Relaxed structures: Cd(0001) on Ti-ended Ti3SiC2(0001) (312 MAX structure)

The metal film is strained to fit the substrate, and the learned potential PET-MAD placed it. DFT then relaxed the substrate's upper half and the film's two nearest planes, with the rest of the film rigid.

The interface (28 C, 28 Cd, 14 Si and 42 Ti atoms), relaxed in r2SCAN+rVV10:
112
Lattice="6.1231 5.3027 0 -7.6538 2.6514 0 0 0 37.2672" pbc="T T F"
Si -4.594 2.65 5.5
Si -1.532 2.65 5.5
Si 1.529 2.65 5.5
Si -3.063 5.301 5.5
Si -0.002 5.301 5.5
Si 3.06 5.301 5.5
Si 6.121 5.301 5.5
Ti -1.531 0.884 7.644
Ti -6.123 3.535 7.644
Ti -3.062 3.535 7.644
Ti 0 3.535 7.644
Ti 3.061 3.535 7.644
Ti -1.531 6.186 7.644
Ti 1.53 6.186 7.644
C -3.062 1.767 8.748
C 0 1.767 8.748
C -4.592 4.419 8.748
C -1.531 4.419 8.748
C 1.531 4.419 8.748
C 4.592 4.419 8.748
C 0 7.07 8.748
Ti 0 0 10.032
Ti -4.592 2.651 10.032
Ti -1.531 2.651 10.032
Ti 1.531 2.651 10.032
Ti -3.061 5.303 10.032
Ti 0 5.303 10.032
Ti 3.062 5.303 10.032
C -1.531 0.884 11.312
C -6.123 3.535 11.312
C -3.062 3.535 11.312
C 0 3.535 11.312
C 3.061 3.535 11.312
C -1.531 6.186 11.312
C 1.531 6.186 11.312
Ti -3.062 1.768 12.421
Ti 0 1.768 12.421
Ti -4.592 4.419 12.421
Ti -1.531 4.419 12.421
Ti 1.531 4.419 12.421
Ti 4.592 4.419 12.421
Ti 0 7.07 12.421
Si -4.592 2.65 14.45
Si -1.532 2.649 14.45
Si 1.529 2.65 14.45
Si -3.063 5.302 14.45
Si 0 5.302 14.45
Si 3.06 5.302 14.45
Si 6.122 5.302 14.45
Ti -3.063 1.766 16.492
Ti -0.001 1.766 16.492
Ti -4.594 4.418 16.492
Ti -1.532 4.418 16.492
Ti 1.53 4.417 16.492
Ti 4.591 4.418 16.492
Ti -0.001 7.069 16.492
C -1.533 0.882 17.598
C -6.125 3.533 17.597
C -3.063 3.534 17.597
C -0.002 3.533 17.597
C 3.06 3.534 17.597
C -1.533 6.185 17.596
C 1.529 6.185 17.597
Ti -4.593 2.649 18.862
Ti -1.535 2.647 18.862
Ti 1.528 2.648 18.862
Ti -3.065 5.303 18.863
Ti -0.002 5.299 18.862
Ti 3.059 5.301 18.862
Ti -1.531 7.952 18.862
C -3.062 1.766 20.182
C -0.003 1.76 20.176
C -4.594 4.42 20.174
C -1.534 4.417 20.173
C 1.524 4.415 20.176
C 4.589 4.417 20.177
C 0.001 7.066 20.174
Ti -1.531 0.877 21.235
Ti -6.117 3.531 21.228
Ti -3.067 3.54 21.228
Ti -0.01 3.52 21.225
Ti 3.049 3.537 21.231
Ti -1.53 6.186 21.223
Ti 1.531 6.181 21.23
Cd -0.003 5.236 23.614
Cd -3.081 5.355 23.63
Cd -4.601 2.629 23.667
Cd 1.508 2.628 23.678
Cd -7.591 2.663 23.653
Cd -1.602 2.673 23.671
Cd 3.088 5.286 23.69
Cd -3.309 1.591 26.258
Cd -0.381 2.788 26.308
Cd -5.786 3.493 26.256
Cd 2.429 3.832 26.287
Cd 5.152 4.968 26.334
Cd -2.837 4.517 26.369
Cd -0.041 5.826 26.412
Cd 0.191 1.081 28.894
Cd -5.057 1.839 28.894
Cd -2.214 2.975 28.894
Cd 0.629 4.111 28.894
Cd -4.62 4.869 28.894
Cd 3.472 5.248 28.894
Cd -1.777 6.005 28.894
Cd -3.307 1.586 31.679
Cd -0.465 2.722 31.679
Cd -5.713 3.48 31.679
Cd 2.378 3.859 31.679
Cd -2.87 4.616 31.679
Cd 5.221 4.995 31.679
Cd -0.027 5.753 31.679

The strained film alone (28 Cd atoms), relaxed in r2SCAN+rVV10:
28
Lattice="6.1231 5.3027 0 -7.6538 2.6514 0 0 0 37.2672" pbc="T T F"
Cd -0.004 5.247 23.34
Cd -7.6 2.656 23.449
Cd -3.072 5.362 23.393
Cd -4.595 2.616 23.508
Cd -1.616 2.68 23.502
Cd 1.495 2.631 23.562
Cd 3.087 5.281 23.554
Cd -3.31 1.582 26.232
Cd -5.74 3.477 26.235
Cd -0.42 2.725 26.276
Cd 2.391 3.851 26.269
Cd -2.846 4.555 26.294
Cd 5.185 4.956 26.28
Cd -0.043 5.776 26.312
Cd 0.191 1.081 28.894
Cd -5.057 1.839 28.894
Cd -2.214 2.975 28.894
Cd 0.629 4.111 28.894
Cd -4.62 4.869 28.894
Cd 3.472 5.248 28.894
Cd -1.777 6.005 28.894
Cd -3.307 1.586 31.679
Cd -0.465 2.722 31.679
Cd -5.713 3.48 31.679
Cd 2.378 3.859 31.679
Cd -2.87 4.616 31.679
Cd 5.221 4.995 31.679
Cd -0.027 5.753 31.679

The substrate's slab alone (28 C, 14 Si and 42 Ti atoms), relaxed in r2SCAN+rVV10:
84
Lattice="6.1231 5.3027 0 -7.6538 2.6514 0 0 0 37.2672" pbc="T T F"
Si -4.594 2.65 5.5
Si -1.532 2.65 5.5
Si 1.529 2.65 5.5
Si -3.063 5.301 5.5
Si -0.002 5.301 5.5
Si 3.06 5.301 5.5
Si 6.121 5.301 5.5
Ti -1.531 0.884 7.644
Ti -6.123 3.535 7.644
Ti -3.062 3.535 7.644
Ti 0 3.535 7.644
Ti 3.061 3.535 7.644
Ti -1.531 6.186 7.644
Ti 1.53 6.186 7.644
C -3.062 1.767 8.748
C 0 1.767 8.748
C -4.592 4.419 8.748
C -1.531 4.419 8.748
C 1.531 4.419 8.748
C 4.592 4.419 8.748
C 0 7.07 8.748
Ti 0 0 10.032
Ti -4.592 2.651 10.032
Ti -1.531 2.651 10.032
Ti 1.531 2.651 10.032
Ti -3.061 5.303 10.032
Ti 0 5.303 10.032
Ti 3.062 5.303 10.032
C -1.531 0.884 11.312
C -6.123 3.535 11.312
C -3.062 3.535 11.312
C 0 3.535 11.312
C 3.061 3.535 11.312
C -1.531 6.186 11.312
C 1.531 6.186 11.312
Ti -3.062 1.768 12.421
Ti 0 1.768 12.421
Ti -4.592 4.419 12.421
Ti -1.531 4.419 12.421
Ti 1.531 4.419 12.421
Ti 4.592 4.419 12.421
Ti 0 7.07 12.421
Si 0 0 14.446
Si -4.592 2.651 14.446
Si -1.531 2.651 14.446
Si 1.531 2.651 14.446
Si -3.061 5.303 14.446
Si 0 5.303 14.446
Si 3.062 5.303 14.446
Ti -3.061 1.767 16.487
Ti 0 1.767 16.487
Ti -4.592 4.418 16.487
Ti -1.531 4.418 16.487
Ti 1.531 4.418 16.487
Ti 4.593 4.418 16.487
Ti 0 7.07 16.487
C -1.53 0.883 17.59
C -6.123 3.534 17.59
C -3.061 3.534 17.59
C 0 3.534 17.59
C 3.062 3.534 17.59
C -1.53 6.186 17.59
C 1.531 6.186 17.59
Ti -7.653 2.651 18.853
Ti -4.591 2.651 18.853
Ti -1.53 2.651 18.853
Ti 1.532 2.651 18.853
Ti -3.061 5.302 18.853
Ti 0.001 5.302 18.853
Ti 3.062 5.302 18.853
C -3.061 1.767 20.187
C 0.001 1.767 20.187
C -4.591 4.418 20.187
C -1.53 4.418 20.187
C 1.532 4.418 20.187
C 4.593 4.418 20.187
C 0.001 7.069 20.187
Ti -1.53 0.883 21.218
Ti -6.122 3.534 21.218
Ti -3.06 3.534 21.218
Ti 0.001 3.534 21.218
Ti 3.063 3.534 21.218
Ti -1.53 6.186 21.218
Ti 1.532 6.186 21.218

The strained film alone (28 Cd atoms), relaxed in r2SCAN+rVV10:
28
Lattice="6.1231 5.3027 0 -7.6538 2.6514 0 0 0 37.2672" pbc="T T F"
Cd -0.386 1.597 23.792
Cd -5.634 2.355 23.792
Cd 2.457 2.733 23.792
Cd -2.791 3.491 23.792
Cd 0.052 4.627 23.792
Cd 2.894 5.763 23.792
Cd -2.354 6.521 23.792
Cd 1.357 1.331 26.467
Cd -3.891 2.089 26.467
Cd -1.048 3.225 26.467
Cd 1.795 4.361 26.467
Cd -3.453 5.119 26.467
Cd 4.638 5.498 26.467
Cd -0.611 6.255 26.467
Cd -0.39 1.594 29.073
Cd -5.638 2.351 29.073
Cd 2.453 2.73 29.073
Cd -2.795 3.488 29.073
Cd 0.048 4.624 29.073
Cd 2.89 5.76 29.073
Cd -2.358 6.518 29.073
Cd 1.36 1.341 31.859
Cd -3.889 2.099 31.859
Cd -1.046 3.235 31.859
Cd 1.797 4.372 31.859
Cd -3.451 5.129 31.859
Cd 4.64 5.508 31.859
Cd -0.608 6.265 31.859
